Relaxed structures from a DFT study of Be on C's site in C (Fd-3m)

They can include metastable forms and reference structures, such as a clean host or a free molecule. Learned potentials proposed many of the starting structures, and made any amorphous part.

A periodic cell (BeC255, net moment 2 μB), relaxed in DD-r2SCAN (17.3% exact exchange):
256
Lattice="-7.0916 7.0916 7.0916 7.0916 -7.0916 7.0916 7.0916 7.0916 -7.0916" pbc="T T T"
C 6.204 6.206 -6.204
C 7.089 5.321 -5.318
C 5.318 7.092 -5.318
C 6.203 4.434 -4.431
C 4.432 6.206 -4.432
C 7.087 3.548 -3.543
C 5.318 5.32 -3.545
C 3.546 7.092 -3.546
C 6.202 2.66 -2.657
C 9.747 2.66 -2.654
C 4.432 4.428 -2.663
C 7.976 4.434 -2.658
C 6.204 6.208 -2.658
C 4.433 7.98 -2.659
C 2.661 9.75 -2.658
C 3.545 1.772 -1.773
C 7.086 1.774 -1.767
C 10.636 1.773 -1.77
C 5.317 3.545 -1.772
C 8.861 3.548 -1.769
C 3.541 5.307 -1.783
C 7.089 5.322 -1.771
C 5.321 7.1 -1.772
C 3.554 8.867 -1.772
C 1.775 10.636 -1.771
C 2.66 0.886 -0.885
C 6.202 0.887 -0.884
C 9.75 0.887 -0.885
C 13.296 0.886 -0.885
C 4.431 2.659 -0.886
C 7.976 2.66 -0.884
C 11.522 2.659 -0.885
C 2.655 4.427 -0.887
C 6.204 4.433 -0.885
C 4.431 6.202 -0.887
C 2.656 7.977 -0.887
C 0.886 9.75 -0.885
C 3.451 6.997 -0.063
C 0 0 0.001
C 3.546 0 0
C 7.091 0.001 0.001
C 10.638 0.001 0.001
C 1.772 1.772 0
C 5.317 1.772 0.001
C 8.864 1.773 0.002
C 12.409 1.772 0.001
C 3.544 3.543 0
C 7.091 3.545 0.002
C 1.753 5.299 -0.001
C 5.316 5.316 0.002
C 1.77 8.862 0.002
C -0.001 10.637 0.002
Be 4.478 8.025 0.84
C 2.659 -0.887 0.887
C 6.205 -0.886 0.886
C 9.754 -0.883 0.887
C 0.886 0.886 0.886
C 4.432 0.886 0.886
C 7.978 0.887 0.887
C 11.524 0.887 0.887
C 2.659 2.658 0.886
C 6.204 2.659 0.888
C 9.751 2.659 0.887
C 0.877 4.423 0.886
C 4.431 4.43 0.888
C 7.981 4.428 0.887
C 2.643 6.189 0.884
C 6.206 6.202 0.888
C 0.884 7.977 0.888
C -0.888 9.751 0.888
C 2.656 9.752 0.888
C 0.882 11.528 0.887
C 3.546 -1.773 1.772
C 7.093 -1.772 1.771
C 10.638 -1.772 1.773
C 1.773 0 1.772
C 5.318 0 1.772
C 8.865 0.001 1.773
C -0.001 1.772 1.772
C 3.547 1.772 1.772
C 7.091 1.772 1.774
C 10.638 1.773 1.773
C 1.771 3.543 1.772
C 5.319 3.543 1.774
C 8.866 3.543 1.774
C -0.004 5.317 1.772
C 3.544 5.311 1.774
C 7.102 5.307 1.777
C 1.764 7.09 1.775
C -0.003 8.865 1.774
C -1.774 10.638 1.774
C 1.761 10.648 1.777
C 5.381 6.997 1.868
C 3.451 8.928 1.868
C 2.658 -2.657 2.661
C 0.885 -0.885 2.659
C 4.432 -0.887 2.659
C 7.977 -0.886 2.658
C -0.887 0.887 2.659
C 2.662 0.887 2.656
C 6.204 0.886 2.659
C 9.751 0.886 2.66
C -2.659 2.66 2.659
C 0.888 2.659 2.657
C 4.432 2.658 2.66
C 7.979 2.658 2.66
C -0.887 4.434 2.657
C 2.658 4.43 2.66
C 6.206 4.427 2.663
C 0.883 6.205 2.66
C 4.434 6.189 2.676
C -0.889 7.979 2.66
C 2.643 7.981 2.676
C 0.881 9.752 2.663
C 1.771 -1.77 3.548
C 5.318 -1.773 3.545
C 8.862 -1.775 3.543
C 0.001 0.002 3.545
C 3.546 0 3.545
C 7.089 -0.001 3.544
C -1.771 1.775 3.544
C 1.779 1.772 3.54
C 5.318 1.772 3.546
C 8.865 1.772 3.546
C -3.544 3.547 3.545
C 0.002 3.548 3.541
C 3.546 3.543 3.547
C 7.093 3.542 3.549
C -1.774 5.325 3.54
C 1.773 5.319 3.546
C -3.546 7.092 3.545
C -0.004 7.093 3.547
C -1.775 8.865 3.546
C 5.316 8.862 3.549
C 3.541 -3.535 3.558
C 5.319 5.299 3.566
C 3.544 7.09 3.554
C 1.753 8.866 3.566
C 6.204 -4.433 4.432
C 4.432 -2.656 4.436
C 7.976 -2.661 4.431
C 2.659 -0.885 4.433
C 6.203 -0.887 4.431
C 9.749 -0.888 4.43
C 0.896 0.89 4.422
C 4.432 0.886 4.432
C 7.973 0.886 4.429
C -0.882 2.665 4.424
C 2.662 2.659 4.431
C 6.205 2.657 4.434
C -2.656 4.443 4.422
C 0.888 4.434 4.431
C 4.432 4.423 4.441
C 7.979 4.431 4.434
C -4.432 6.206 4.433
C -0.887 6.208 4.431
C 2.658 6.205 4.435
C 6.206 6.202 4.438
C -2.661 7.978 4.432
C 0.877 7.979 4.441
C 4.431 7.977 4.435
C 7.091 -5.32 5.319
C 5.317 -3.546 5.319
C 8.861 -3.55 5.317
C 3.544 -1.77 5.321
C 7.087 -1.776 5.317
C 1.774 0.002 5.317
C 5.318 0 5.319
C 8.852 -0.004 5.308
C 0.019 1.775 5.299
C 3.546 1.772 5.319
C 7.091 1.771 5.319
C 1.777 3.548 5.317
C 5.319 3.54 5.324
C -1.772 3.565 5.299
C -3.544 5.32 5.317
C 0.002 5.324 5.317
C 3.546 5.318 5.322
C 7.093 5.316 5.323
C -5.317 7.091 5.321
C -1.774 7.093 5.319
C 1.771 7.093 5.322
C 5.319 7.091 5.322
C 7.976 -4.435 6.205
C 2.658 -2.658 6.207
C 6.202 -2.661 6.205
C 0.885 -0.884 6.206
C 4.431 -0.886 6.206
C 7.972 -0.89 6.204
C -0.865 0.909 6.183
C 2.66 0.887 6.205
C 6.204 0.886 6.206
C -2.637 2.681 6.183
C 0.894 2.665 6.2
C 4.432 2.657 6.208
C -4.43 4.431 6.206
C -0.882 4.441 6.2
C 2.662 4.434 6.206
C 6.205 4.43 6.208
C -6.204 6.205 6.207
C -2.659 6.206 6.205
C 0.888 6.208 6.206
C 4.432 6.205 6.207
C -1.7 1.846 7.019
C 7.086 -3.551 7.091
C 3.545 -3.546 7.092
C 1.772 -1.772 7.092
C 5.317 -1.773 7.092
C -0.001 0.008 7.089
C 3.545 0.001 7.092
C 7.088 -0.001 7.091
C 1.774 1.775 7.09
C 5.318 1.772 7.093
C -3.538 3.545 7.089
C 3.546 3.546 7.092
C 0.019 3.565 7.09
C -5.318 5.319 7.092
C -1.771 5.321 7.09
C 1.779 5.325 7.092
C 5.319 5.318 7.093
C 6.202 -4.435 7.978
C 4.431 -2.659 7.978
C 2.659 -0.886 7.978
C 6.203 -0.887 7.978
C 0.886 0.888 7.977
C 4.431 0.887 7.978
C -0.865 2.682 7.956
C 2.66 2.66 7.978
C -2.658 4.432 7.977
C 0.896 4.443 7.975
C 4.432 4.432 7.979
C 5.318 -3.546 8.864
C 3.545 -1.772 8.864
C 1.773 0.001 8.864
C 5.317 0.001 8.863
C -0.001 1.776 8.856
C 3.545 1.773 8.864
C -1.771 3.545 8.856
C 1.774 3.547 8.863
C 4.432 -0.883 9.748
C 0.885 2.658 9.749
C -0.888 4.431 9.749
C 2.66 -2.66 9.751
C 0.889 -0.888 9.752
C -0.886 0.886 9.754
C 2.659 0.886 9.751
C -2.661 2.66 9.754
C 4.431 2.659 9.75
C 2.659 4.432 9.75
C 1.775 -1.775 10.639
C 0.01 -0.004 10.649
C 1.772 1.772 10.637
C -0.002 3.544 10.635
C 3.544 3.543 10.635
C 0.89 0.886 11.528
C 2.658 2.658 11.523

A periodic cell (BeC255, charge -1, net moment 1 μB), relaxed in DD-r2SCAN (17.3% exact exchange):
256
Lattice="-7.0916 7.0916 7.0916 7.0916 -7.0916 7.0916 7.0916 7.0916 -7.0916" pbc="T T T"
C 6.202 6.204 -6.203
C 7.088 5.32 -5.318
C 5.316 7.091 -5.317
C 6.204 4.432 -4.431
C 4.431 6.205 -4.431
C 6.202 7.979 -4.431
C 4.432 9.749 -4.431
C 3.545 3.545 -3.545
C 7.09 3.546 -3.546
C 5.317 5.319 -3.545
C 3.546 7.093 -3.544
C 5.317 8.864 -3.545
C 2.659 2.659 -2.66
C 6.204 2.659 -2.66
C 4.431 4.432 -2.659
C 7.976 4.433 -2.66
C 2.661 6.208 -2.658
C 6.203 6.206 -2.659
C 4.431 7.978 -2.658
C 2.659 9.75 -2.659
C 3.545 1.773 -1.773
C 7.09 1.772 -1.773
C 10.62 1.755 -1.754
C 1.775 3.547 -1.772
C 5.318 3.544 -1.774
C 8.864 3.544 -1.775
C 3.546 5.32 -1.772
C 7.091 5.317 -1.774
C 1.773 7.093 -1.772
C 5.318 7.092 -1.772
C 3.545 8.865 -1.772
C 2.659 0.887 -0.887
C 6.204 0.887 -0.886
C 9.732 0.888 -0.868
C 0.896 2.66 -0.875
C 4.431 2.659 -0.886
C 7.976 2.658 -0.885
C 11.518 2.653 -0.884
C 2.661 4.434 -0.884
C 6.204 4.429 -0.889
C 9.751 4.43 -0.888
C 0.887 6.208 -0.884
C 4.432 6.206 -0.885
C 2.659 7.979 -0.885
C 3.544 0.003 -0.002
C 7.088 0 0.002
C 10.632 -0.004 0.007
C 14.18 0.001 0
C 1.776 1.773 0.005
C 5.317 1.773 0
C 8.854 1.77 0.01
C 12.408 1.772 0.001
C 0 3.547 0.003
C 3.546 3.547 0.002
C 7.091 3.544 -0.001
C 10.637 3.544 0
C 1.774 5.321 0.003
C 5.321 5.313 -0.005
C 0 7.093 0.002
C 3.548 7.095 0.004
C 1.766 8.868 -0.005
C 2.656 -0.882 0.885
C 6.202 -0.885 0.885
C 9.748 -0.889 0.891
C 0.885 0.887 0.888
C 4.431 0.888 0.887
C 7.971 0.887 0.893
C 11.521 0.885 0.889
C -0.888 2.659 0.888
C 2.661 2.66 0.89
C 6.203 2.659 0.887
C 9.748 2.657 0.889
C 0.887 4.434 0.889
C 4.432 4.433 0.887
C 7.978 4.429 0.886
C -0.887 6.208 0.89
C 2.661 6.208 0.89
C 6.204 6.194 0.876
C 0.886 7.979 0.887
C 4.436 7.983 0.893
C -0.888 9.75 0.887
C 2.647 9.751 0.876
C 0.882 11.525 0.886
C 3.54 -1.766 1.769
C 7.088 -1.773 1.774
C 10.636 -1.775 1.776
C 1.77 0.003 1.773
C 5.316 0.001 1.773
C 8.861 -0.001 1.776
C -0.002 1.773 1.774
C 3.546 1.774 1.774
C 7.087 1.772 1.776
C 10.636 1.772 1.774
C -1.773 3.545 1.774
C 1.773 3.547 1.775
C 5.318 3.546 1.774
C 8.865 3.543 1.773
C 0 5.32 1.775
C 3.548 5.322 1.777
C 7.095 5.314 1.771
C -1.773 7.093 1.774
C 1.775 7.095 1.777
C 5.336 7.086 1.768
C -0.001 8.865 1.774
C 3.539 8.883 1.768
C -1.775 10.634 1.776
C 1.767 10.642 1.771
C 9.751 -2.66 2.66
C 2.641 -2.641 2.662
C 0.879 -0.881 2.66
C 4.429 -0.884 2.658
C 7.976 -0.886 2.66
C 2.658 0.888 2.66
C 6.202 0.887 2.661
C 9.749 0.886 2.661
C 0.885 2.659 2.66
C 4.431 2.66 2.66
C 7.976 2.659 2.661
C -0.887 4.432 2.66
C 2.659 4.433 2.661
C 6.205 4.432 2.66
C -2.659 6.205 2.66
C 0.886 6.206 2.661
C 4.436 6.211 2.665
C -0.887 7.978 2.66
C 2.664 7.983 2.665
C -2.66 9.749 2.661
C 0.885 9.752 2.66
C 3.528 -3.528 3.528
C 7.092 -3.544 3.543
C 1.762 -1.763 3.543
C 5.316 -1.773 3.545
C 8.868 -1.769 3.546
C -0.004 0.003 3.546
C 3.544 0.001 3.545
C 7.09 0 3.547
C 1.772 1.773 3.546
C 5.317 1.773 3.546
C 8.863 1.773 3.547
C -3.544 3.543 3.546
C -0.003 3.544 3.547
C 3.545 3.546 3.547
C 7.09 3.546 3.546
C -1.774 5.319 3.546
C 1.766 5.313 3.549
C 5.319 5.321 3.547
C -3.546 7.091 3.545
C -0.001 7.092 3.547
Be 5.258 8.805 3.486
C -1.774 8.864 3.546
C 1.774 8.866 3.547
C 3.539 7.086 3.565
C 4.427 -2.658 4.426
C 7.988 -2.648 4.433
C 2.657 -0.885 4.431
C 6.203 -0.886 4.432
C 0.885 0.887 4.432
C 4.432 0.887 4.431
C 7.977 0.887 4.433
C -0.888 2.659 4.433
C 2.659 2.659 4.432
C 6.203 2.659 4.432
C -2.66 4.432 4.432
C 0.882 4.429 4.432
C 4.431 4.432 4.434
C 7.978 4.431 4.432
C -4.432 6.204 4.431
C -0.888 6.206 4.432
C 2.647 6.194 4.433
C 6.203 6.207 4.431
C -2.66 7.979 4.431
C 0.885 7.978 4.434
C 2.66 9.75 4.431
C 6.293 -4.344 4.521
C 4.376 7.923 4.518
C 7.092 -5.322 5.321
C 5.314 -3.544 5.321
C 3.545 -1.773 5.317
C 7.091 -1.77 5.32
C 1.773 0 5.317
C 5.318 0 5.319
C -0.001 1.772 5.319
C 3.548 1.772 5.316
C 7.089 1.774 5.317
C -1.774 3.546 5.319
C 1.77 3.544 5.319
C 5.317 3.546 5.319
C 8.862 3.546 5.317
C -3.547 5.32 5.317
C -0.003 5.317 5.319
C 3.542 5.314 5.324
C 7.088 5.32 5.317
C -1.775 7.095 5.316
C 1.767 7.089 5.324
C 5.299 7.075 5.337
C 6.204 -2.648 6.217
C 0.887 -0.888 6.203
C 4.432 -0.886 6.205
C -0.887 0.886 6.206
C 2.664 0.887 6.2
C 6.204 0.887 6.205
C -2.661 2.66 6.206
C 0.886 2.658 6.204
C 4.432 2.659 6.205
C 7.973 2.659 6.202
C -4.435 4.434 6.203
C -0.889 4.433 6.204
C 2.657 4.429 6.207
C 6.203 4.431 6.207
C -2.66 6.211 6.2
C 0.882 6.204 6.207
C 4.433 6.188 6.224
C 7.975 6.206 6.204
C 6.198 7.973 6.207
C 1.774 -1.775 7.09
C 5.318 -1.769 7.096
C 0.003 -0.002 7.087
C 3.547 -0.001 7.09
C -1.773 1.774 7.094
C 1.782 1.77 7.082
C 5.318 1.773 7.092
C -0.003 3.544 7.093
C 3.545 3.543 7.094
C 7.089 3.546 7.091
C -3.549 3.55 7.087
C -5.322 5.321 7.09
C -1.777 5.328 7.082
C 1.77 5.317 7.094
C 5.314 5.309 7.102
C 4.432 -2.66 7.979
C 2.662 -0.889 7.976
C 0.903 0.888 7.961
C 4.432 0.886 7.978
C -0.889 2.658 7.98
C 2.66 2.657 7.977
C 0.883 4.43 7.979
C 4.432 4.426 7.984
C -2.659 4.45 7.961
C 0.017 1.755 8.849
C -1.792 3.564 8.849
C 3.547 -1.775 8.864
C 1.778 -0.004 8.861
C 3.546 1.772 8.865
C 1.771 3.544 8.866
C -0.802 0.832 9.697
C 2.66 0.885 9.75
C -2.715 2.745 9.697
C 0.887 2.653 9.747
C -0.894 4.434 9.747
C 2.664 -2.665 9.752
C 0.903 -0.904 9.753
C 1.782 -1.783 10.635
C 0.017 -0.016 10.62
C 1.772 1.772 10.637
C 0.887 0.882 11.518
C 1.771 0.001 12.409

A periodic cell (BeC255, charge -2), relaxed in DD-r2SCAN (17.3% exact exchange):
256
Lattice="-7.0916 7.0916 7.0916 7.0916 -7.0916 7.0916 7.0916 7.0916 -7.0916" pbc="T T T"
C 7.088 5.321 -5.319
C 6.204 4.432 -4.431
C 4.431 6.205 -4.432
C 3.544 3.545 -3.544
C 7.091 3.545 -3.546
C 5.318 5.319 -3.545
C 3.547 7.094 -3.544
C 2.658 2.66 -2.659
C 4.431 4.432 -2.659
C 7.977 4.433 -2.66
C 2.663 6.21 -2.659
C 6.204 6.206 -2.659
C 4.432 7.979 -2.659
C 2.659 9.751 -2.659
C 3.544 1.774 -1.773
C 7.091 1.772 -1.773
C 1.776 3.549 -1.769
C 5.318 3.543 -1.775
C 8.866 3.542 -1.776
C 3.547 5.321 -1.772
C 7.091 5.317 -1.775
C 1.774 7.094 -1.772
C 5.318 7.092 -1.772
C 3.545 8.865 -1.772
C 2.658 0.888 -0.886
C 6.204 0.887 -0.886
C 9.736 0.89 -0.872
C 0.899 2.656 -0.872
C 4.431 2.659 -0.886
C 7.977 2.658 -0.886
C 2.661 4.434 -0.885
C 6.203 4.427 -0.891
C 0.887 6.208 -0.885
C 4.432 6.205 -0.886
C 2.658 7.979 -0.886
C 3.544 0.002 -0.002
C 7.088 -0.001 0.003
C 10.633 -0.003 0.005
C 1.78 1.777 0.008
C 5.318 1.773 0
C 8.855 1.769 0.008
C 0.002 3.549 0.005
C 3.547 3.547 0.003
C 7.091 3.543 -0.002
C 1.774 5.321 0.003
C 5.321 5.311 -0.007
C 0 7.094 0.003
C 3.548 7.095 0.004
C 1.764 8.868 -0.007
C 2.657 -0.884 0.886
C 6.203 -0.886 0.887
C 9.748 -0.888 0.89
C 13.294 -0.887 0.887
C 0.886 0.888 0.887
C 4.431 0.887 0.887
C 7.972 0.887 0.892
C 11.522 0.886 0.886
C -0.887 2.66 0.886
C 2.663 2.659 0.892
C 6.204 2.659 0.887
C 9.75 2.658 0.887
C 0.887 4.434 0.89
C 4.432 4.432 0.887
C 7.978 4.429 0.886
C -0.888 6.21 0.892
C 2.661 6.208 0.89
C 6.2 6.191 0.873
C 0.885 7.979 0.887
C 4.434 7.981 0.892
C 2.644 9.747 0.873
C -0.888 9.751 0.887
C 0.882 11.525 0.886
C 3.542 -1.769 1.77
C 7.087 -1.776 1.777
C 10.636 -1.775 1.776
C 1.77 0.002 1.773
C 5.317 0 1.774
C 8.861 -0.001 1.776
C 12.408 0 1.773
C -0.002 1.774 1.773
C 3.547 1.774 1.776
C 7.088 1.772 1.776
C 10.637 1.772 1.773
C -1.773 3.545 1.773
C 1.774 3.547 1.776
C 5.318 3.546 1.774
C 8.865 3.543 1.773
C 0 5.321 1.776
C 3.548 5.322 1.777
C 7.094 5.315 1.77
C -1.773 7.094 1.776
C 1.775 7.095 1.777
C 5.337 7.083 1.765
C -0.001 8.865 1.774
C 3.536 8.884 1.765
C -1.775 10.635 1.776
C 1.768 10.641 1.77
C 9.75 -2.659 2.661
C 2.644 -2.645 2.663
C 0.88 -0.882 2.66
C 4.431 -0.887 2.66
C 7.977 -0.886 2.661
C -0.889 0.888 2.66
C 2.659 0.887 2.66
C 6.203 0.886 2.661
C 9.75 0.887 2.66
C -2.659 2.658 2.66
C 0.885 2.659 2.66
C 4.432 2.659 2.661
C 7.977 2.659 2.66
C -0.888 4.432 2.66
C 2.658 4.432 2.661
C 6.204 4.433 2.66
C -2.66 6.205 2.66
C 0.885 6.205 2.661
C 4.434 6.21 2.663
C -0.888 7.979 2.661
C 2.663 7.981 2.663
C -2.661 9.75 2.661
C 0.886 9.751 2.66
C 1.764 -1.765 3.543
C 5.318 -1.776 3.546
C -0.004 0.003 3.545
C 3.545 0 3.545
C 7.09 0 3.547
C -1.774 1.773 3.546
C 1.772 1.773 3.546
C 5.318 1.773 3.546
C 8.863 1.773 3.546
C -3.544 3.543 3.545
C -0.004 3.543 3.547
C 3.545 3.546 3.547
C 7.09 3.546 3.545
C -1.774 5.319 3.546
C 5.318 5.322 3.546
C -0.001 7.092 3.547
C -1.774 8.865 3.546
C 1.775 8.865 3.546
C 7.099 -3.537 3.566
C 8.871 -1.765 3.55
C 1.764 5.311 3.55
C 3.536 7.083 3.566
C 4.434 -2.664 4.43
C 7.991 -2.645 4.429
C 2.658 -0.886 4.432
C 6.204 -0.887 4.433
C 0.885 0.887 4.433
C 4.432 0.886 4.432
C 7.977 0.887 4.432
C -0.889 2.658 4.433
C 2.659 2.659 4.432
C 6.203 2.659 4.432
C -2.66 4.432 4.433
C 0.88 4.427 4.432
C 4.431 4.433 4.433
C 7.977 4.432 4.432
C -0.888 6.205 4.432
C 2.644 6.191 4.429
C 6.201 6.21 4.43
C -2.661 7.979 4.432
C 0.886 7.978 4.433
C -0.888 9.75 4.432
C 2.663 9.748 4.43
C 6.264 -4.372 4.493
C 4.371 7.918 4.493
C 7.099 -5.299 5.328
C 5.337 -3.537 5.328
C 3.548 -1.776 5.316
C 7.094 -1.769 5.322
C 1.774 -0.001 5.317
C 5.318 0 5.319
C -0.002 1.772 5.32
C 3.547 1.772 5.317
C 7.088 1.774 5.317
C -1.775 3.545 5.32
C 1.77 3.543 5.32
C 5.317 3.546 5.319
C 8.861 3.547 5.317
C -3.548 5.321 5.317
C -0.004 5.317 5.32
C 3.542 5.315 5.322
C 7.087 5.322 5.316
C -1.775 7.094 5.317
C 1.768 7.089 5.322
C 5.298 7.083 5.328
C 3.536 8.845 5.328
C 4.434 -4.435 6.201
C 2.661 -2.662 6.203
C 6.2 -2.645 6.22
C 0.887 -0.888 6.203
C 4.432 -0.886 6.206
C -0.887 0.886 6.206
C 2.663 0.887 6.201
C 6.204 0.887 6.205
C -2.661 2.66 6.206
C 0.886 2.658 6.205
C 4.431 2.659 6.205
C 7.972 2.659 6.201
C -4.435 4.434 6.203
C -0.889 4.433 6.205
C 2.657 4.429 6.207
C 6.203 4.432 6.206
C -2.66 6.21 6.201
C 0.882 6.204 6.207
C 4.435 6.191 6.22
C 7.087 -7.088 7.089
C 5.318 -5.319 7.089
C 3.548 -3.549 7.089
C 1.774 -1.775 7.09
C 5.321 -1.765 7.1
C 0.002 -0.003 7.088
C 3.547 -0.001 7.09
C -1.774 1.773 7.096
C 1.78 1.769 7.084
C 5.318 1.773 7.092
C -3.55 3.549 7.088
C -0.005 3.542 7.095
C 3.544 3.543 7.094
C 7.088 3.547 7.09
C -5.322 5.321 7.09
C -1.778 5.327 7.084
C 1.769 5.316 7.095
C 5.314 5.311 7.1
C 4.432 -2.659 7.979
C 2.661 -0.888 7.977
C 0.899 0.89 7.965
C 4.431 0.887 7.979
C -0.89 2.657 7.983
C 2.658 2.658 7.978
C -2.657 4.446 7.965
C 0.883 4.43 7.981
C 4.432 4.427 7.984
C 3.547 -1.775 8.864
C 1.776 -0.003 8.862
C 0.007 1.753 8.856
C 3.544 1.772 8.865
C 1.769 3.542 8.869
C -1.794 3.554 8.856
C -0.827 0.826 9.691
C -2.721 2.72 9.691
C 2.663 -2.664 9.752
C 0.899 -0.9 9.755
C 2.658 0.886 9.751
C 0.88 2.657 9.754
C -0.89 4.427 9.754
C 1.78 -1.781 10.634
C 0.007 -0.009 10.618
C 3.544 0 10.637
Be -1.774 1.773 10.638
C 1.768 1.773 10.638
C -3.556 3.554 10.618
C 2.658 -0.887 11.523
C 0.88 0.889 11.522
C 1.769 0.004 12.407
C 0.883 -0.884 13.295
C -0.89 0.889 13.292
